Relaxed structures from a DFT study of B on Si's site at the 90° Shockley partial in Si (Fd-3m)

They can include metastable forms and reference structures, such as a clean host or a free molecule. Learned potentials proposed many of the starting structures, and made any amorphous part.

The defect in the dipole's cell (BSi575, charge -1), relaxed in r2SCAN:
576
Lattice="18.8602 -18.9094 0.0129 21.0645 18.9094 -0.0214 0 0 15.3992" pbc="T T T"
Si 19.64 -16.141 0.022
Si 21.82 -15.318 0.031
Si 15.081 -12.989 0.018
Si 21.717 -12.952 0.042
Si 17.301 -12.191 0.026
Si 23.911 -12.153 0.017
Si 10.57 -9.862 0.023
Si 17.271 -9.824 0.022
Si 23.855 -9.813 0.036
Si 12.814 -9.054 0.013
Si 19.511 -6.703 0.021
Si 26.118 -6.701 0.004
Si 8.262 -5.882 0.011
Si 15.08 -5.902 0.011
Si 21.741 -5.913 0.018
Si 28.332 -5.935 0.024
Si 21.85 -3.554 0.012
Si 28.381 -3.589 0.032
Si 15.174 -3.538 0.007
Si 3.679 -2.753 0.02
Si 17.454 -2.784 0.021
Si 24.083 -2.759 0.002
Si 17.744 -0.428 0.021
Si 1.082 0.404 0.03
Si 19.979 0.388 -0.002
Si 20.26 2.74 0.007
Si 34.021 2.71 0.015
Si 7.335 2.795 0.003
Si 13.743 2.893 0.016
Si 29.336 3.432 0.047
Si 22.51 3.539 0.007
Si 15.954 3.6 0.007
Si 36.23 3.555 0.006
Si 29.369 5.83 0.023
Si 16.014 5.937 0.009
Si 22.619 5.899 0.005
Si 31.618 6.646 0.002
Si 18.225 6.708 0.003
Si 24.864 6.676 0.007
Si 24.896 9.044 0.004
Si 11.637 9.062 -0.009
Si 18.246 9.055 0.004
Si 13.844 9.824 0.025
Si 20.455 9.848 -0.002
Si 27.132 9.828 0.015
Si 20.422 12.205 -0.004
Si 27.105 12.205 0.002
Si 16.018 12.942 -0.011
Si 22.631 12.996 -0.005
Si 22.536 15.356 -0.007
Si 18.103 16.137 -0.01
Si 19.501 -9.061 0.084
Si 3.346 -0.393 0.081
Si 7.628 0.432 0.071
Si 13.824 12.157 0.058
Si 30.595 -2.855 0.158
Si 13.35 0.61 0.263
Si 31.136 -0.611 0.662
Si 11.135 0.617 1.254
Si 33.341 -0.601 1.664
Si 11.723 -3.426 1.806
Si 10.576 2.868 1.759
Si 16.331 -16.137 1.943
Si 18.528 -15.331 1.946
Si 25.014 -12.952 1.927
Si 13.911 -12.246 1.944
Si 13.943 -9.856 1.948
Si 27.176 -9.817 1.909
Si 29.397 -9.096 1.926
Si 9.44 -9.041 1.944
Si 29.397 -6.777 1.933
Si 16.184 -6.697 1.941
Si 22.826 -6.704 1.946
Si 9.44 -6.636 1.931
Si 25.039 -5.914 1.928
Si 11.694 -5.825 1.871
Si 25.136 -3.564 1.93
Si 4.833 -3.532 1.949
Si 33.747 -2.893 1.93
Si 20.768 -2.767 1.936
Si 14.062 -2.706 1.91
Si 21.046 -0.413 1.916
Si 27.611 -0.431 1.885
Si 23.317 0.382 1.865
Si 37.71 0.41 1.915
Si 16.967 2.749 1.937
Si 23.622 2.733 1.92
Si 4.07 2.77 1.936
Si 32.74 3.391 1.933
Si 19.194 3.542 1.934
Si 25.915 3.486 1.916
Si 6.222 3.615 1.906
Si 12.711 3.729 1.921
Si 32.733 5.807 1.923
Si 19.297 5.898 1.929
Si 25.991 5.865 1.922
Si 12.732 6.037 1.931
Si 14.948 6.737 1.935
Si 21.522 6.695 1.928
Si 8.335 6.769 1.863
Si 28.274 9.029 1.938
Si 14.95 9.065 1.946
Si 21.556 9.056 1.927
Si 17.15 9.847 1.929
Si 23.782 9.845 1.926
Si 17.116 12.19 1.928
Si 23.756 12.211 1.924
Si 19.308 12.989 1.923
Si 25.98 13.01 1.927
Si 19.211 15.34 1.915
Si 21.396 16.146 1.916
Si 21.081 18.506 1.926
Si 18.433 -12.974 1.951
Si 20.613 -12.118 1.965
Si 16.201 -9.07 1.989
Si 22.728 -9.051 1.962
Si 18.444 -5.968 1.987
Si 31.59 -6.012 2.021
Si 18.53 -3.592 1.959
Si 27.352 -2.788 1.959
Si 7.057 -2.703 1.957
Si 14.531 -0.377 2.01
Si 4.476 0.422 2.001
Si 16.75 0.393 1.962
Si 30.389 2.646 2.033
Si 28.254 6.628 1.961
Si 31.574 -3.686 2.091
Si 6.789 -0.335 2.107
Si 20.467 -9.746 2.156
Si 29.808 0.339 2.323
Si 11.233 -0.341 3.463
Si 34.258 0.347 3.679
Si 9.465 3.685 3.695
Si 26.076 -9.07 3.839
Si 12.793 -9.033 3.847
Si 12.804 -6.633 3.825
Si 24.054 -2.784 3.848
Si 10.661 -2.649 3.754
Si 24.287 -0.424 3.824
Si 36.568 -0.413 3.785
Si 1.102 0.41 3.846
Si 26.506 0.361 3.776
Si 34.002 2.719 3.828
Si 13.684 2.781 3.828
Si 22.524 3.536 3.845
Si 36.227 3.559 3.836
Si 22.63 5.901 3.848
Si 9.445 6.01 3.764
Si 24.878 6.681 3.844
Si 24.913 9.059 3.846
Si 20.413 12.194 3.848
Si 27.149 12.253 3.847
Si 22.62 12.986 3.846
Si 22.518 15.344 3.841
Si 18.107 16.148 3.838
Si 19.648 -16.14 3.869
Si 21.829 -15.327 3.87
Si 15.102 -12.975 3.858
Si 21.716 -12.976 3.863
Si 23.912 -12.184 3.858
Si 17.323 -12.139 3.861
Si 10.56 -9.869 3.863
Si 17.523 -9.756 3.858
Si 23.873 -9.839 3.856
B 19.487 -9.062 3.858
Si 19.513 -6.979 3.857
Si 26.089 -6.743 3.85
Si 21.682 -5.967 3.856
Si 28.303 -6.042 3.854
Si 15.069 -5.88 3.864
Si 8.325 -5.803 3.864
Si 28.329 -3.735 3.864
Si 21.827 -3.601 3.852
Si 34.816 -3.61 3.88
Si 15.133 -3.502 3.87
Si 8.311 -3.387 3.854
Si 3.655 -2.763 3.865
Si 17.429 -2.757 3.867
Si 3.334 -0.401 3.871
Si 17.726 -0.406 3.921
Si 13.432 0.423 3.901
Si 19.996 0.39 3.872
Si 20.273 2.742 3.855
Si 26.984 2.691 3.877
Si 7.291 2.897 3.857
Si 15.902 3.549 3.857
Si 29.361 5.82 3.916
Si 15.992 5.902 3.859
Si 31.614 6.635 3.855
Si 18.208 6.686 3.853
Si 11.638 6.773 3.852
Si 18.236 9.037 3.851
Si 11.632 9.093 3.859
Si 13.851 9.815 3.878
Si 20.445 9.838 3.852
Si 27.154 9.86 3.855
Si 13.839 12.138 3.91
Si 16.017 12.956 3.862
Si 30.462 -2.871 4.026
Si 29.324 3.419 3.979
Si 7.701 0.606 4.123
Si 29.907 -0.619 4.531
Si 9.906 0.608 5.123
Si 27.692 -0.619 5.522
Si 20.459 -9.757 5.564
Si 10.443 2.853 5.628
Si 16.217 -9.057 5.731
Si 18.456 -5.965 5.73
Si 11.713 -3.436 5.739
Si 33.416 -0.426 5.712
Si 37.697 0.402 5.704
Si 8.349 6.75 5.714
Si 21.102 18.514 5.743
Si 16.306 -16.146 5.785
Si 18.511 -15.343 5.791
Si 18.422 -12.984 5.777
Si 25.013 -12.937 5.793
Si 13.953 -12.198 5.778
Si 20.605 -12.128 5.76
Si 13.964 -9.825 5.753
Si 27.184 -9.826 5.758
Si 22.719 -9.069 5.753
Si 29.391 -9.066 5.795
Si 9.438 -9.047 5.789
Si 16.198 -6.692 5.778
Si 22.808 -6.726 5.769
Si 29.394 -6.743 5.802
Si 9.439 -6.645 5.785
Si 31.599 -6.002 5.844
Si 25.016 -5.949 5.773
Si 11.688 -5.834 5.762
Si 18.544 -3.595 5.761
Si 25.084 -3.615 5.776
Si 4.818 -3.549 5.781
Si 27.293 -2.9 5.768
Si 20.78 -2.766 5.773
Si 33.703 -2.791 5.783
Si 7.027 -2.706 5.771
Si 14.023 -2.7 5.817
Si 21.064 -0.415 5.788
Si 4.316 0.416 5.822
Si 16.592 0.399 5.844
Si 23.301 0.395 5.77
Si 16.955 2.743 5.785
Si 23.601 2.746 5.779
Si 4.073 2.782 5.781
Si 19.19 3.535 5.776
Si 25.875 3.524 5.78
Si 32.865 3.513 5.785
Si 6.232 3.637 5.8
Si 12.657 3.583 5.754
Si 12.7 5.929 5.763
Si 19.295 5.895 5.777
Si 25.975 5.891 5.779
Si 32.796 5.887 5.773
Si 14.914 6.693 5.785
Si 21.524 6.686 5.774
Si 28.232 6.664 5.81
Si 14.934 9.033 5.8
Si 21.556 9.047 5.774
Si 28.265 9.05 5.787
Si 17.142 9.815 5.777
Si 23.782 9.833 5.772
Si 17.119 12.158 5.773
Si 23.751 12.199 5.768
Si 19.304 12.988 5.771
Si 25.973 12.995 5.77
Si 19.215 15.346 5.766
Si 21.402 16.15 5.767
Si 31.578 -3.678 5.897
Si 6.524 -0.37 5.883
Si 14.268 -0.339 5.946
Si 30.641 2.681 5.887
Si 31.231 0.371 6.174
Si 9.813 -0.372 7.309
Si 26.775 0.328 7.538
Si 19.503 -9.062 7.639
Si 10.41 -2.681 7.596
Si 24.452 -0.416 7.639
Si 34.517 0.374 7.602
Si 9.461 3.678 7.588
Si 9.436 6.001 7.641
Si 19.64 -16.141 7.715
Si 21.82 -15.318 7.707
Si 15.081 -12.989 7.711
Si 21.717 -12.952 7.685
Si 17.301 -12.191 7.707
Si 23.912 -12.153 7.708
Si 10.57 -9.862 7.71
Si 17.272 -9.824 7.701
Si 23.855 -9.814 7.681
Si 12.814 -9.054 7.682
Si 26.074 -9.04 7.674
Si 12.824 -6.668 7.672
Si 19.511 -6.704 7.7
Si 26.119 -6.701 7.697
Si 8.262 -5.882 7.709
Si 15.08 -5.903 7.698
Si 21.74 -5.913 7.699
Si 28.333 -5.935 7.722
Si 21.85 -3.554 7.705
Si 28.381 -3.589 7.729
Si 34.807 -3.632 7.684
Si 8.186 -3.508 7.698
Si 15.174 -3.538 7.701
Si 3.679 -2.753 7.72
Si 17.455 -2.784 7.689
Si 24.083 -2.759 7.699
Si 17.744 -0.428 7.706
Si 36.727 -0.407 7.662
Si 1.081 0.405 7.729
Si 19.979 0.388 7.691
Si 20.26 2.74 7.704
Si 27.027 2.69 7.666
Si 34.021 2.71 7.713
Si 7.335 2.795 7.7
Si 13.743 2.893 7.716
Si 29.337 3.432 7.745
Si 22.51 3.539 7.704
Si 15.954 3.6 7.707
Si 36.23 3.556 7.703
Si 29.369 5.83 7.72
Si 16.014 5.937 7.71
Si 22.619 5.899 7.703
Si 31.618 6.646 7.696
Si 11.642 6.74 7.683
Si 18.225 6.708 7.703
Si 24.864 6.676 7.706
Si 24.896 9.044 7.703
Si 11.637 9.062 7.691
Si 18.246 9.055 7.706
Si 13.844 9.823 7.726
Si 20.455 9.848 7.699
Si 27.132 9.828 7.714
Si 20.422 12.205 7.696
Si 27.105 12.205 7.701
Si 16.018 12.942 7.689
Si 22.631 12.996 7.695
Si 22.536 15.356 7.693
Si 18.103 16.137 7.689
Si 3.346 -0.393 7.78
Si 7.628 0.432 7.771
Si 13.824 12.157 7.758
Si 30.594 -2.855 7.856
Si 13.35 0.61 7.962
Si 31.136 -0.611 8.36
Si 11.135 0.617 8.954
Si 33.34 -0.605 9.361
Si 11.724 -3.426 9.504
Si 10.575 2.868 9.46
Si 16.327 -16.141 9.641
Si 18.526 -15.337 9.642
Si 18.423 -12.98 9.633
Si 25.014 -12.953 9.619
Si 13.904 -12.252 9.635
Si 20.63 -12.188 9.631
Si 13.903 -9.859 9.628
Si 20.587 -9.834 9.602
Si 27.165 -9.817 9.598
Si 16.143 -9.063 9.633
Si 29.388 -9.097 9.622
Si 9.444 -9.041 9.638
Si 22.796 -9.045 9.629
Si 29.395 -6.777 9.632
Si 16.17 -6.688 9.64
Si 22.827 -6.694 9.627
Si 9.44 -6.636 9.629
Si 18.419 -5.916 9.632
Si 25.043 -5.913 9.624
Si 11.693 -5.826 9.566
Si 18.52 -3.554 9.638
Si 25.137 -3.561 9.626
Si 4.833 -3.531 9.649
Si 33.746 -2.896 9.628
Si 20.77 -2.759 9.628
Si 14.063 -2.705 9.605
Si 21.047 -0.407 9.612
Si 27.612 -0.431 9.583
Si 23.318 0.386 9.563
Si 37.709 0.407 9.614
Si 16.969 2.745 9.634
Si 23.622 2.736 9.618
Si 4.066 2.779 9.626
Si 32.736 3.388 9.63
Si 19.194 3.54 9.632
Si 25.917 3.488 9.615
Si 6.222 3.615 9.604
Si 12.711 3.729 9.622
Si 32.727 5.804 9.62
Si 19.298 5.897 9.629
Si 25.992 5.866 9.62
Si 12.731 6.036 9.631
Si 14.948 6.735 9.636
Si 21.522 6.695 9.628
Si 8.334 6.77 9.56
Si 28.276 9.03 9.636
Si 14.949 9.064 9.647
Si 21.557 9.056 9.627
Si 17.149 9.846 9.63
Si 23.783 9.845 9.626
Si 17.116 12.19 9.627
Si 23.757 12.211 9.624
Si 19.308 12.989 9.622
Si 25.981 13.01 9.627
Si 19.21 15.34 9.614
Si 21.396 16.146 9.616
Si 21.081 18.506 9.625
Si 31.588 -6.013 9.72
Si 27.354 -2.788 9.657
Si 7.057 -2.701 9.656
Si 14.531 -0.377 9.708
Si 4.473 0.428 9.697
Si 16.752 0.388 9.655
Si 30.387 2.646 9.731
Si 28.255 6.629 9.659
Si 31.572 -3.687 9.789
Si 6.787 -0.333 9.806
Si 29.809 0.338 10.022
Si 11.235 -0.342 11.163
Si 34.252 0.338 11.378
Si 9.463 3.686 11.395
Si 26.078 -9.071 11.539
Si 12.784 -9.032 11.546
Si 26.086 -6.743 11.55
Si 12.797 -6.632 11.524
Si 24.073 -2.763 11.548
Si 10.663 -2.65 11.453
Si 24.294 -0.408 11.524
Si 36.566 -0.415 11.484
Si 1.101 0.411 11.546
Si 26.512 0.368 11.475
Si 33.989 2.705 11.528
Si 13.685 2.78 11.528
Si 22.525 3.537 11.544
Si 36.213 3.535 11.536
Si 22.631 5.902 11.547
Si 9.441 6.012 11.464
Si 24.879 6.682 11.544
Si 24.916 9.059 11.545
Si 20.413 12.195 11.548
Si 27.15 12.253 11.547
Si 22.621 12.987 11.546
Si 22.519 15.345 11.541
Si 18.106 16.147 11.538
Si 19.645 -16.139 11.569
Si 21.83 -15.331 11.57
Si 15.069 -13.007 11.558
Si 21.727 -12.981 11.562
Si 17.293 -12.21 11.561
Si 23.921 -12.19 11.557
Si 10.555 -9.869 11.563
Si 17.266 -9.845 11.558
Si 23.877 -9.848 11.556
Si 19.492 -9.064 11.558
Si 19.519 -6.705 11.556
Si 28.302 -6.042 11.554
Si 15.059 -5.873 11.563
Si 21.744 -5.911 11.555
Si 8.326 -5.803 11.564
Si 28.328 -3.735 11.563
Si 21.847 -3.555 11.551
Si 34.815 -3.611 11.58
Si 15.13 -3.496 11.569
Si 8.312 -3.386 11.554
Si 3.655 -2.759 11.564
Si 17.425 -2.75 11.566
Si 3.334 -0.395 11.571
Si 17.725 -0.401 11.621
Si 13.433 0.422 11.601
Si 19.997 0.39 11.571
Si 20.273 2.743 11.554
Si 26.987 2.696 11.576
Si 7.288 2.898 11.557
Si 15.904 3.544 11.557
Si 29.361 5.821 11.615
Si 15.993 5.899 11.559
Si 31.614 6.635 11.554
Si 18.208 6.685 11.552
Si 11.636 6.773 11.552
Si 18.236 9.036 11.55
Si 11.622 9.093 11.559
Si 13.845 9.814 11.578
Si 20.445 9.838 11.551
Si 27.159 9.86 11.555
Si 13.837 12.138 11.61
Si 16.016 12.955 11.562
Si 30.462 -2.872 11.725
Si 29.326 3.421 11.679
Si 7.7 0.608 11.823
Si 29.907 -0.62 12.23
Si 9.905 0.609 12.822
Si 27.693 -0.618 13.222
Si 10.442 2.853 13.327
Si 11.714 -3.436 13.44
Si 33.414 -0.43 13.414
Si 37.696 0.399 13.405
Si 8.348 6.751 13.416
Si 21.102 18.514 13.443
Si 16.302 -16.151 13.487
Si 18.509 -15.349 13.494
Si 18.413 -12.989 13.494
Si 25.013 -12.937 13.5
Si 13.947 -12.204 13.485
Si 20.621 -12.198 13.494
Si 13.925 -9.828 13.472
Si 20.576 -9.845 13.518
Si 27.172 -9.825 13.468
Si 22.785 -9.063 13.485
Si 29.383 -9.066 13.498
Si 9.442 -9.047 13.494
Si 16.16 -9.049 13.486
Si 16.183 -6.682 13.478
Si 22.809 -6.716 13.486
Si 29.391 -6.744 13.503
Si 9.439 -6.645 13.486
Si 31.597 -6.003 13.544
Si 18.43 -5.914 13.485
Si 25.021 -5.947 13.477
Si 11.687 -5.834 13.465
Si 18.534 -3.557 13.48
Si 25.086 -3.612 13.479
Si 4.818 -3.548 13.48
Si 27.295 -2.9 13.469
Si 20.783 -2.759 13.481
Si 33.701 -2.794 13.484
Si 7.027 -2.704 13.471
Si 14.024 -2.7 13.52
Si 21.064 -0.408 13.491
Si 4.314 0.422 13.524
Si 23.303 0.399 13.472
Si 16.956 2.739 13.487
Si 23.601 2.749 13.48
Si 4.07 2.791 13.491
Si 19.191 3.533 13.477
Si 25.876 3.525 13.481
Si 32.862 3.509 13.487
Si 6.231 3.637 13.502
Si 12.656 3.583 13.453
Si 12.699 5.929 13.462
Si 19.296 5.894 13.477
Si 25.976 5.892 13.48
Si 32.79 5.883 13.475
Si 14.913 6.692 13.483
Si 21.524 6.685 13.473
Si 28.234 6.664 13.51
Si 14.932 9.033 13.497
Si 21.557 9.047 13.473
Si 28.268 9.05 13.489
Si 17.141 9.815 13.475
Si 23.783 9.833 13.472
Si 17.119 12.158 13.472
Si 23.752 12.199 13.468
Si 19.304 12.988 13.471
Si 25.973 12.995 13.47
Si 19.214 15.346 13.466
Si 21.402 16.15 13.466
Si 31.576 -3.68 13.598
Si 6.522 -0.368 13.583
Si 14.269 -0.338 13.647
Si 16.595 0.393 13.55
Si 30.638 2.679 13.589
Si 31.229 0.37 13.875
Si 9.812 -0.372 15.008
Si 26.775 0.328 15.239
Si 10.41 -2.681 15.296
Si 24.452 -0.416 15.34
Si 34.517 0.374 15.301
Si 9.461 3.678 15.287
Si 9.436 6.001 15.342
Si 26.074 -9.04 15.397
Si 12.824 -6.668 15.377
Si 34.807 -3.632 15.385
Si 8.186 -3.508 15.398
Si 36.727 -0.407 15.364
Si 27.027 2.69 15.367
Si 11.642 6.74 15.382
